Relaxed structures from a DFT study of interstitial O near the interface of amorphous Al2O3 on amorphous InGaZn4O7

They can include metastable forms and reference structures, such as a clean host or a free molecule. Learned potentials proposed many of the starting structures, and made any amorphous part.

A periodic cell (Al52Ga11In11O155Zn44), relaxed in r2SCAN:
273
Lattice="11 0 0 0 11 0 0 0 25.5228" pbc="T T T"
Zn 3.663 4.501 0.043
Zn 10.333 7.907 0.037
O 2.215 0.364 0.061
Al 3.669 1.367 0.079
O 5.607 4.156 0.209
O 8.388 7.611 0.156
Zn 0.607 1.401 0.262
Zn 5.066 8.776 0.363
Ga 6.689 0.521 0.505
In 7.196 5.819 0.605
Zn 2.137 7.139 0.562
O 6.995 9.731 0.59
Al 0.76 4.733 0.769
O 3.202 8.894 0.83
Zn 8.678 2.375 1.357
O 2.464 5.349 1.352
O 5.893 7.263 1.463
O 3.998 1.944 1.72
O 10.456 1.675 1.863
O 7.862 4.171 1.898
O 6.91 1.456 2.109
In 7.78 8.489 2.114
O 1.022 7.663 2.206
In 5.727 3.246 2.28
O 0.023 4.594 2.392
Zn 4.421 6.641 2.506
Zn 2.4 9.046 2.708
Zn 10.766 0.001 2.821
O 8.813 6.834 2.853
O 9.535 9.531 2.876
Zn 1.393 5.948 3.017
O 1.697 10.794 3.033
Ga 3.084 1.031 3.075
Zn 0.37 2.797 3.275
O 4.777 4.941 3.251
Zn 10.463 7.847 3.503
In 9.065 4.903 3.605
O 6.95 9.642 3.613
O 3.774 7.983 3.701
O 4.424 0.056 3.846
Zn 6.319 0.686 3.844
O 2.207 2.482 3.866
O 5.556 2.622 4.349
Zn 5.357 8.946 4.477
Ga 8.653 10.076 4.56
O 2.048 5.514 4.722
O 10.299 0.204 4.811
O 10.201 3.35 4.773
In 3.458 3.845 4.766
Zn 5.763 5.741 4.794
O 0.891 8.386 4.886
O 7.579 5.017 5.171
O 10.01 6.224 5.196
Zn 2.613 7.413 5.209
O 7.682 0.491 5.329
Zn 0.929 10.307 5.387
O 6.354 7.38 5.545
O 8.961 8.624 5.65
Zn 4.281 0.466 5.743
Ga 8.148 6.875 5.846
Zn 9.469 1.627 5.91
In 0.386 4.77 5.891
O 4.724 4.691 6.107
O 2.442 0.2 6.244
In 6.517 3.258 6.177
O 5.158 9.777 6.203
In 10.708 7.876 6.642
O 1.907 3.554 6.713
O 3.3 7.797 6.935
Zn 6.697 10.859 6.913
O 5.397 1.495 7.002
Zn 1.583 1.637 7.101
O 8.229 2.463 7.16
Zn 5.395 8.207 7.288
O 0.708 9.502 7.443
O 0.629 6.151 7.533
Zn 2.76 9.611 7.529
O 10.748 1.496 7.604
O 8.764 6.971 7.696
Zn 4.749 5.145 7.996
O 6.32 4.071 8.197
Zn 2.393 6.778 8.276
O 6.796 9.656 8.424
O 5.651 6.787 8.539
Zn 4.293 1.184 8.576
Zn 9.755 2.869 8.56
Ga 2.051 3.825 8.578
Zn 0.051 10.856 8.664
Zn 7.034 2.382 8.807
Zn 7.372 5.659 8.837
O 2.617 2.099 8.922
Zn 10.322 5.708 9.03
O 3.884 10.307 8.95
O 3.191 5.124 9.148
In 8.368 8.534 9.18
O 8.849 4.483 9.326
O 0.464 3.977 9.457
O 9.542 10.156 9.711
O 5.734 1.403 9.924
O 2.376 7.747 9.879
O 8.604 2.052 10.065
Zn 5.722 10.234 10.081
O 10.457 7.167 10.279
O 1.194 10.957 10.26
O 7.568 7.072 10.418
Zn 5.561 7.274 10.409
In 2.878 9.604 10.732
Ga 8.586 0.392 10.839
In 2.163 1.685 11.008
Ga 8.454 3.679 11.107
Ga 1.101 7.27 11.087
Zn 3.496 5.104 11.248
O 6.624 3.906 11.306
O 4.804 8.838 11.256
O 7.211 10.35 11.333
Ga 5.431 2.474 11.384
Zn 0.462 4.374 11.422
Zn 10.805 9.984 11.439
O 3.726 3.181 11.512
O 3.521 0.311 11.819
O 9.651 4.924 11.827
Zn 9.001 6.94 11.753
O 4.966 6.138 11.94
O 1.736 5.763 12.039
O 1.216 8.818 12.071
O 9.801 0.434 12.198
O 0.752 2.64 12.2
O 9.418 8.655 12.638
O 8.452 2.631 12.841
Zn 6.477 5.275 12.759
Zn 4.76 7.832 12.993
Zn 7.752 9.57 13.014
O 5.654 1.617 13.105
Ga 10.185 1.99 13.168
Al 4.16 0.512 13.421
O 8.018 6.2 13.553
Zn 0.007 8.556 13.713
Zn 9.683 5.247 13.787
O 3.023 7.505 13.856
Al 2.012 6.047 14.03
Ga 7.122 2.419 14.091
Zn 4.309 3.25 14.06
O 6.378 8.307 14.089
Zn 1.586 2.617 14.191
O 2.699 4.384 14.219
O 0.222 6.621 14.182
O 3.223 1.627 14.302
O 6.183 4.059 14.317
O 4.255 9.948 14.316
O 0.2 1.202 14.437
O 10.47 3.66 14.405
O 7.202 10.653 14.565
O 1.251 9.591 14.836
Al 7.6 7.263 14.928
Al 2.873 8.891 14.925
Al 5.818 9.742 15.246
Al 0.362 10.945 15.574
O 7.845 1.891 15.705
O 9.142 7.71 15.721
Al 8.152 0.18 15.924
O 9.698 10.347 15.929
O 4.329 5.663 15.969
O 1.799 5.993 15.958
Al 0.141 6.684 16.023
O 4.579 3.226 16.136
Al 10.717 3.699 16.128
Al 2.937 4.418 16.133
Al 5.893 4.756 16.053
O 6.799 6.362 16.179
O 1.462 3.225 16.277
O 5.302 0.13 16.546
O 10.106 5.352 16.581
O 3.205 8.377 16.564
O 6.515 8.93 16.676
Al 9.681 8.863 16.926
O 7.392 4.1 16.983
O 0.899 0.504 17.067
Al 4.802 1.763 17.089
O 0.326 8.165 17.052
O 9.822 2.802 17.292
Al 3.527 6.486 17.374
Al 7.937 2.422 17.547
Al 1.569 1.976 17.569
Al 8.572 5.274 17.553
O 7.723 0.174 17.675
Al 6.453 7.454 17.757
Al 1.926 8.623 17.806
O 3.256 1.541 17.939
O 3.056 4.713 17.906
Al 6.101 10.264 17.966
O 6.129 2.317 18.186
O 5.054 6.52 18.372
O 7.795 6.553 18.506
O 9.124 9.203 18.529
O 2.46 7.186 18.612
O 2.275 9.991 18.815
O 1.044 2.909 18.986
O 5.91 8.81 19.006
O 9.204 4.567 19.129
Al 8.906 0.061 19.193
Al 3.319 0.333 19.235
O 8.775 1.867 19.196
Al 10.164 3.029 19.185
O 5.078 0.13 19.325
Al 2.514 4.19 19.463
Al 5.741 3.124 19.684
O 10.541 10.686 19.874
O 6.455 4.708 20.029
O 1.172 5.307 20.048
Al 5.199 5.947 20.036
Al 9.992 8.694 20.011
O 3.935 3.129 20.085
Al 8.228 5.706 20.105
O 0.73 8.353 20.129
Al 2.014 7 20.318
O 9.326 7.106 20.436
Al 1.154 10.117 20.351
Al 5.008 8.684 20.53
O 7.684 10.686 20.495
O 3.582 5.612 20.626
O 2.371 0.464 20.735
Al 6.104 0.363 20.849
O 3.293 8.378 20.989
O 5.913 2.091 21.105
O 10.488 3.129 21.112
O 5.841 7.195 21.136
Al 0.648 4.455 21.444
O 9.524 9.16 21.714
O 5.302 9.993 21.663
Al 4.287 2.647 21.81
O 8.419 5.52 21.947
O 2.206 3.778 22.088
O 1.846 6.671 22.159
Al 9.073 7.304 22.173
Al 8.305 10.389 22.2
O 9.234 0.878 22.331
O 0.955 10.104 22.319
Al 10.606 1.895 22.412
Al 2.347 0.322 22.522
Al 3.307 5.392 22.48
O 3.974 1.143 22.704
O 4.703 4.136 22.753
Al 2.959 8.107 22.766
Al 9.135 4.229 22.86
O 10.838 5.016 22.904
O 7.628 7.953 22.948
O 6.859 0.372 22.999
Al 5.963 7.276 22.998
O 4.217 6.876 23.144
O 1.192 1.643 23.176
O 7.445 3.407 23.335
Al 10.577 9.413 23.292
O 10.429 7.567 23.376
Al 5.099 10.638 23.363
O 3.242 9.88 23.508
Al 8.132 1.732 23.552
O 9.735 2.793 23.68
Al 0.823 6.387 23.681
Al 1.865 3.295 23.863
Al 6.037 4.266 23.887
O 8.913 9.924 23.953
O 2.338 5.128 24.126
O 6.514 5.933 24.125
O 5.76 8.89 24.083
O 1.959 7.863 24.298
Al 7.628 8.871 24.526
O 3.338 2.791 24.71
O 0.286 9.6 25.042
Al 2.11 9.624 25.015
O 5.065 0.394 25.118
O 8.027 1.494 25.293
O 0.837 3.274 25.382
O 0.21 6.149 25.438

A periodic cell (Al104Ga22In22O311Zn88, charge +1, net moment 1 μB), relaxed in HSE06:
547
Lattice="11 11 0 -11 11 0 0 0 25.5228" pbc="T T T"
Zn 3.548 4.434 0.032
Al -7.375 12.378 0.005
Zn 3.561 15.385 0.037
O 2.166 11.335 0.084
Al 3.621 12.349 0.075
O -5.465 14.951 0.147
Zn 0.553 1.33 0.212
O -2.441 7.771 0.163
Zn 0.551 12.362 0.225
O 5.506 14.889 0.165
O -2.419 18.762 0.157
Al -0.32 4.581 0.336
Zn 5.075 8.542 0.318
Al -0.305 15.584 0.31
Zn 2.174 7.026 0.423
Zn -0.498 7.921 0.448
Zn -5.905 8.641 0.371
Zn 2.241 17.999 0.384
Zn -0.463 18.91 0.438
O 7.024 9.733 0.542
Ga -4.355 11.51 0.491
Ga 6.643 11.498 0.503
O -4 9.74 0.565
In -3.422 5.829 0.672
In -3.411 16.817 0.682
O -7.787 8.859 0.772
O 3.2 8.852 0.797
O 2.956 5.619 1.438
O -4.986 7.204 1.413
O 6.032 7.184 1.427
Zn -2.385 13.3 1.421
Zn 8.619 13.288 1.423
O 2.999 16.615 1.417
O -7.038 12.886 1.667
O 3.967 12.883 1.716
O -0.568 1.553 1.836
O -0.576 12.562 1.842
O -3.228 3.981 2.06
O -0.143 4.479 2.117
O 0.862 7.619 2.086
In -3.256 8.459 2.107
In 7.752 8.457 2.098
O -4.133 12.375 2.094
O 6.868 12.362 2.104
O -3.228 14.989 2.063
O -0.115 15.468 2.09
O 0.88 18.604 2.087
In -5.284 14.209 2.255
In 5.724 14.204 2.273
Zn 4.449 6.521 2.373
Zn 4.463 17.526 2.377
O -2.343 6.591 2.541
O -2.323 17.591 2.54
Zn 1.347 5.695 2.594
Zn -8.628 8.922 2.621
Zn 1.366 16.696 2.567
Zn 2.376 8.921 2.652
Zn -0.273 10.906 2.824
Zn 10.745 10.893 2.82
O -1.465 9.367 2.938
O -1.462 20.365 2.938
O -9.306 10.708 2.973
Ga -7.941 11.975 3.026
O 1.68 10.695 3.063
Ga 3.053 11.97 3.065
Zn 0.333 2.792 3.163
Zn 0.338 13.805 3.162
O 4.869 4.88 3.301
O 4.875 15.884 3.311
Zn -0.513 7.71 3.55
Zn -0.505 18.704 3.536
In -2.061 4.829 3.638
O -7.205 7.919 3.615
O 3.798 7.909 3.626
O -4.049 9.586 3.627
O 6.955 9.581 3.62
In -2.06 15.833 3.644
O 2.186 2.461 3.78
O -6.595 11.031 3.825
O 4.403 11.018 3.847
Zn -4.69 11.655 3.848
O 2.179 13.459 3.802
Zn 6.306 11.647 3.857
Zn 5.294 8.94 4.444
Zn -5.718 8.95 4.439
O 5.549 13.548 4.366
O -5.448 13.552 4.355
O 1.96 16.467 4.442
O 1.956 5.467 4.455
In 3.439 3.864 4.636
Ga -2.37 10.007 4.588
Ga 8.634 10.006 4.582
In 3.442 14.867 4.64
O -0.792 3.396 4.69
O -0.788 14.409 4.682
Zn -5.247 5.724 4.842
O -0.737 11.154 4.798
O 10.269 11.156 4.791
Zn -5.248 16.72 4.832
O 0.922 8.374 4.863
O 0.917 19.379 4.86
O -1.033 6.298 5.015
O -1.033 17.303 5.021
Zn 2.609 7.312 5.089
Zn 2.604 18.322 5.074
O -3.419 5.026 5.281
Zn -10.045 10.304 5.325
Zn 0.991 10.315 5.26
O -3.422 16.026 5.279
O -3.339 11.418 5.355
O 7.667 11.418 5.351
O -4.657 7.377 5.562
O 6.338 7.37 5.56
In 0.385 4.829 5.744
Zn -6.744 11.49 5.708
Zn 4.262 11.474 5.733
In 0.392 15.832 5.738
O -2.073 8.615 5.752
O -2.079 19.62 5.76
Ga -2.883 6.862 5.905
Zn 9.414 12.546 5.935
Ga -2.888 17.865 5.906
Zn -1.59 12.53 5.95
O 4.64 4.643 6.083
O 4.642 15.643 6.091
O -5.938 9.748 6.197
O 5.089 9.744 6.2
O -8.587 11.239 6.21
O 2.413 11.233 6.22
In -4.554 14.223 6.183
In 6.446 14.222 6.188
In -0.267 7.926 6.598
In -0.272 18.915 6.594
O 1.81 3.593 6.68
O 1.809 14.592 6.683
O 3.243 18.732 6.846
O 3.243 7.735 6.857
Zn -4.386 10.808 6.909
Zn 6.634 10.807 6.915
Zn 1.524 1.673 7.045
O -5.633 12.464 7.014
O 5.376 12.459 7.028
Zn 1.522 12.671 7.044
O -2.814 13.459 7.145
O 8.186 13.456 7.146
Zn -5.669 8.137 7.233
Zn 5.324 8.138 7.239
O 0.562 6.161 7.425
Zn -8.201 9.597 7.437
O 0.564 17.158 7.425
O 0.725 20.498 7.426
O 0.728 9.488 7.453
Zn 2.773 9.594 7.457
O -0.297 1.475 7.597
O -0.297 12.474 7.604
O -2.257 6.92 7.723
O -2.258 17.917 7.723
Zn 4.687 5.123 7.971
Zn 4.688 16.119 7.979
Zn 2.328 6.791 8.245
O -4.744 15.047 8.189
O 6.258 15.045 8.196
Zn 2.333 17.788 8.236
O -4.242 9.643 8.441
Ga 1.975 3.844 8.535
O -5.394 6.759 8.538
O 5.606 6.761 8.54
O 6.769 9.652 8.455
Ga 1.974 14.841 8.539
Zn -1.297 2.86 8.551
Zn -6.76 12.191 8.577
Zn 4.239 12.185 8.585
Zn -1.293 13.863 8.554
Zn 0.04 21.831 8.644
Zn 0.042 10.832 8.651
Zn -3.687 5.631 8.839
Zn -4.001 13.375 8.806
Zn 6.996 13.367 8.807
Zn -3.689 16.63 8.84
O -7.159 10.309 8.927
O 3.84 10.303 8.932
O -8.436 13.13 8.902
O 2.564 13.128 8.91
Zn -0.745 5.723 8.968
Zn -0.746 16.72 8.966
O 3.122 5.128 9.121
In -2.675 8.52 9.136
In 8.33 8.516 9.139
O 3.12 16.127 9.125
O -2.206 4.471 9.345
O -2.209 15.471 9.348
O 0.402 4.015 9.43
O 0.4 15.014 9.433
O -1.491 10.125 9.699
O 9.511 10.124 9.7
O 2.351 18.751 9.849
O 2.359 7.745 9.863
O -5.31 12.408 9.933
O 5.689 12.404 9.94
Zn -5.296 10.245 10.091
Zn 5.708 10.243 10.099
O -2.435 13.045 10.082
O 8.565 13.042 10.083
O -9.824 10.964 10.249
O -0.536 7.125 10.281
O 1.177 10.962 10.258
O -0.542 18.128 10.273
O -3.454 7.096 10.413
Zn -5.465 7.28 10.4
Zn 5.535 7.279 10.403
O -3.456 18.093 10.415
In -8.147 9.614 10.691
In 2.856 9.614 10.7
Ga -2.428 11.373 10.825
Ga 8.57 11.37 10.827
In -8.852 12.689 10.978
In 2.148 12.688 10.987
Ga -2.57 3.679 11.11
Ga 1.101 7.264 11.077
Ga -2.571 14.679 11.114
Ga 1.098 18.263 11.066
Zn 3.48 5.101 11.233
O -6.235 8.845 11.241
O 4.769 8.843 11.249
Zn 3.478 16.102 11.238
Zn 0.411 4.401 11.393
Zn -0.21 9.968 11.403
O -3.817 10.386 11.367
O 7.183 10.385 11.38
Ga -5.591 13.469 11.397
Ga 5.411 13.468 11.401
O -4.389 14.889 11.366
O 6.613 14.888 11.365
Zn 0.411 15.4 11.398
Zn -0.208 20.97 11.396
O -7.291 14.179 11.509
O 3.712 14.18 11.521
Zn -2.008 6.961 11.729
Zn -2.01 17.955 11.729
O -1.397 4.934 11.848
O -7.522 11.315 11.825
O 3.482 11.315 11.831
O -6.048 6.144 11.946
O 4.953 6.14 11.948
O -1.399 15.935 11.851
O 1.202 19.812 12.045
O 1.716 5.767 12.06
O 1.205 8.814 12.056
O 1.714 16.772 12.055
O 0.735 2.654 12.157
O -1.202 11.425 12.174
O 9.798 11.421 12.175
O 0.735 13.654 12.164
O -1.587 8.652 12.661
O -1.594 19.644 12.661
Zn -4.523 5.301 12.778
Zn -4.525 16.295 12.785
O -2.528 2.637 12.898
O -2.532 13.632 12.896
Zn 4.736 7.846 12.983
Zn -6.266 7.852 12.979
Zn -3.249 9.585 13.026
Zn 7.749 9.579 13.037
Ga -0.804 1.969 13.12
O -5.369 12.63 13.137
O 5.635 12.627 13.141
Ga -0.805 12.97 13.128
Al -6.886 11.537 13.423
Al 4.119 11.535 13.43
O -2.997 6.239 13.618
O -3.002 17.231 13.631
Zn 0.029 8.584 13.703
Zn 0.027 19.577 13.692
Zn -1.33 5.288 13.799
Zn -1.33 16.287 13.803
O 3.014 7.534 13.886
O 3.014 18.537 13.887
Al 2.018 6.071 14.029
Al 2.013 17.075 14.035
Zn 1.571 2.7 14.143
O -4.657 8.331 14.105
O 6.328 8.305 14.133
Ga -3.878 13.413 14.117
Ga 7.118 13.425 14.113
Zn -6.684 14.25 14.075
Zn 4.306 14.26 14.066
O 2.744 4.436 14.242
O 0.24 6.673 14.246
Zn 1.569 13.693 14.156
O 2.728 15.436 14.238
O 0.233 17.672 14.245
O -6.772 9.991 14.343
O 4.226 9.986 14.347
O -7.812 12.665 14.294
O 3.191 12.664 14.3
O -4.809 15.06 14.347
O 6.187 15.069 14.336
O 0.195 1.262 14.433
O -0.437 3.752 14.393
O 0.196 12.249 14.434
O -0.453 14.74 14.396
O -3.784 10.64 14.615
O 7.208 10.607 14.633
O 1.241 20.631 14.838
Al -8.142 8.925 14.948
Al 2.858 8.92 14.948
O 1.243 9.632 14.861
Al -3.433 7.318 14.973
Al -3.432 18.308 14.987
Al 5.779 9.743 15.271
Al -5.208 9.763 15.252
Al -10.626 11.004 15.555
Al 0.372 11.008 15.576
O -3.196 12.884 15.774
O 7.79 12.874 15.767
O -1.973 7.831 15.857
O -1.976 18.846 15.858
O 4.37 5.688 16.028
O 1.846 6.007 16.003
O -1.281 10.423 15.976
O 9.72 10.435 15.968
Al -2.871 11.177 15.986
Al 8.121 11.167 15.991
Al 5.894 15.778 16.049
O 4.347 16.691 16.013
O 1.832 17.009 16.003
Al -0.226 3.781 16.108
Al 2.976 4.432 16.148
Al 0.212 6.703 16.063
Al -0.241 14.789 16.111
Al 2.968 15.438 16.149
Al -5.096 15.756 16.063
Al 0.201 17.707 16.067
O -4.19 6.377 16.231
O -6.406 14.242 16.17
O 4.592 14.248 16.154
O 1.504 3.258 16.266
O 1.492 14.269 16.267
O -4.135 17.35 16.275
O -0.883 5.424 16.594
O -7.818 8.417 16.592
O 3.186 8.398 16.589
O -5.671 11.166 16.563
O 5.319 11.15 16.567
O -0.914 16.432 16.582
O -4.648 8.901 16.701
O 6.309 8.873 16.731
O -3.597 4.163 16.964
Al -1.267 8.959 16.972
O -3.61 15.142 16.986
Al -1.26 19.973 16.965
O 0.332 8.182 17.072
O -10.07 11.525 17.057
O 0.904 11.55 17.081
Al -6.151 12.784 17.121
Al 4.841 12.781 17.092
O 0.335 19.19 17.072
O -1.15 2.881 17.234
O -1.141 13.876 17.243
Al 3.511 6.485 17.402
Al 3.506 17.492 17.402
Al 1.627 1.988 17.519
Al -2.449 5.376 17.529
Al 1.617 13.014 17.533
Al -3.021 13.538 17.524
Al 7.961 13.544 17.499
Al -2.499 16.407 17.508
O -3.268 11.006 17.731
O 7.724 10.966 17.729
Al -4.583 7.456 17.788
Al 6.4 7.452 17.828
Al 1.925 8.638 17.82
Al 1.928 19.653 17.832
O 3.065 4.722 17.941
O 3.289 12.547 17.936
O 3.075 15.724 17.938
Al -4.924 10.239 17.973
Al 6.063 10.228 17.989
O -7.705 12.548 17.961
O -4.823 13.339 18.218
O 6.173 13.336 18.181
O -5.982 6.567 18.437
O 5.011 6.544 18.468
O -3.215 6.604 18.56
O 2.435 7.192 18.626
O -3.234 17.615 18.605
O 2.425 18.197 18.626
O -1.508 9.442 18.675
O -1.502 20.433 18.664
O -8.771 10.037 18.84
O 2.245 10.035 18.807
O 1.084 2.925 18.915
O 1.096 13.944 18.936
Al -0.824 3.061 19.079
O -1.834 4.578 19.091
O -5.004 8.821 19.08
O 5.947 8.81 19.121
O -2.185 12.889 19.088
O 8.777 12.882 19.056
Al -0.799 14.096 19.085
O -1.847 15.581 19.067
Al -2.08 11.131 19.219
Al 8.93 11.125 19.224
Al -7.661 11.334 19.248
Al 3.344 11.351 19.23
O -5.904 11.13 19.325
O 5.096 11.139 19.329
Al 2.463 4.129 19.455
Al 2.512 15.188 19.492
Al -5.253 14.119 19.716
Al 5.756 14.101 19.688
O -4.549 4.697 20.034
Al -0.96 19.513 20.045
O 1.132 5.28 20.067
Al -2.83 5.631 20.136
Al -5.814 5.932 20.073
Al 5.176 5.933 20.11
O 0.729 8.403 20.081
Al -0.998 8.516 20.073
O 3.963 14.105 20.104
O -7.051 14.151 20.12
O -4.553 15.712 20.086
O 1.141 16.305 20.066
Al -2.785 16.637 20.14
O 0.761 19.422 20.147
Al 2.024 6.923 20.309
Al 1.201 10.136 20.343
O -0.286 11.236 20.306
O 10.684 11.252 20.252
Al 2.04 17.963 20.333
Al -9.805 10.155 20.42
O -1.599 17.99 20.447
O -1.682 7.014 20.473
Al -5.942 8.639 20.568
Al 4.989 8.671 20.602
O -3.231 10.802 20.558
O 7.763 10.791 20.557
O 3.572 16.565 20.64
O 3.551 5.638 20.69
O -8.538 11.428 20.787
O 2.457 11.39 20.771
O -0.5 3.012 20.912
Al -4.885 11.342 20.854
Al 6.12 11.349 20.86
O -0.484 14.063 20.934
O -7.667 8.325 20.978
O 3.265 8.378 21
O -5.087 13.071 21.132
O 5.957 13.082 21.12
O -5.137 7.149 21.186
O 5.746 7.173 21.282
Al 0.504 4.35 21.398
Al 0.556 15.395 21.423
Al -0.273 12.467 21.639
O -1.441 20.194 21.626
Al -0.258 1.421 21.651
O -1.438 9.211 21.668
O -5.688 9.986 21.657
O 5.279 10.014 21.666
Al -6.706 13.621 21.84
Al 4.336 13.648 21.825
O 2.122 3.751 21.998
O -2.65 5.544 22.01
O 2.148 14.754 22.042
O -2.636 16.604 22.009
O 1.793 6.709 22.131
O 1.848 17.636 22.139
Al -1.988 7.274 22.193
Al -2.587 10.499 22.23
Al 8.434 10.48 22.218
Al -1.899 18.325 22.163
O 1.109 9.786 22.322
Al 3.154 5.251 22.448
O -10.031 10.085 22.357
Al 2.415 11.365 22.547
O -1.761 12.141 22.519
O 9.234 12.136 22.507
Al 3.282 16.331 22.505
Al 2.434 8.454 22.584
Al -8.642 11.326 22.58
Al -8.002 8.063 22.747
O 4.005 12.181 22.73
O -7.034 12.158 22.769
O -6.318 15.098 22.807
O 4.719 15.087 22.816
O 1.062 1.62 22.914
O -0.259 4.814 22.937
O 1.063 12.523 22.896
O -0.243 15.857 22.948
O -3.366 7.947 22.997
O 7.72 8.021 22.972
O -4.154 11.336 22.98
O 6.853 11.31 22.995
Al -5.017 7.209 23.077
Al 6.133 7.285 23.058
O -6.776 6.814 23.16
Al -2.08 4.589 23.343
O 4.258 6.699 23.341
O -0.584 7.472 23.282
Al -2.071 15.632 23.337
O -0.527 18.516 23.273
Al -0.415 9.274 23.378
Al -5.923 10.564 23.379
Al 5.087 10.577 23.391
O -3.45 14.4 23.371
O 7.544 14.372 23.404
Al -0.342 20.324 23.379
O -7.724 9.846 23.472
O 3.232 9.948 23.521
Al -3.099 12.68 23.538
Al 7.908 12.654 23.548
Al 0.797 6.332 23.661
Al 0.838 17.363 23.657
Al 1.613 3.246 23.757
Al 1.66 14.259 23.761
O -2.042 9.953 23.895
O 9.02 9.982 23.89
O 2.196 5.075 24.018
O 5.773 8.851 24.048
Al -4.957 15.24 23.977
Al 6.039 15.219 24.013
O -5.239 8.867 24.084
O 2.282 16.075 24.08
O -4.384 16.895 24.129
O -4.441 5.875 24.207
O 1.947 7.897 24.218
O 1.964 18.868 24.218
Al -3.312 8.895 24.549
Al 7.764 8.931 24.562
O 4.24 6.606 24.651
O -7.982 13.777 24.739
O 3.011 13.71 24.755
Al -8.855 9.582 24.996
O 0.379 14.155 25.048
O 0.377 3.156 25.092
O -1.929 4.748 25.12
O 0.297 9.556 25.056
Al 2.123 9.61 25.062
O -5.945 11.432 25.062
O 5.044 11.418 25.08
O -1.927 15.749 25.118
O 0.328 20.54 25.089
O -2.989 12.495 25.26
O 8.015 12.472 25.271
O 0.335 6.157 25.423
O -8.814 11.348 25.44
O 0.355 17.153 25.413
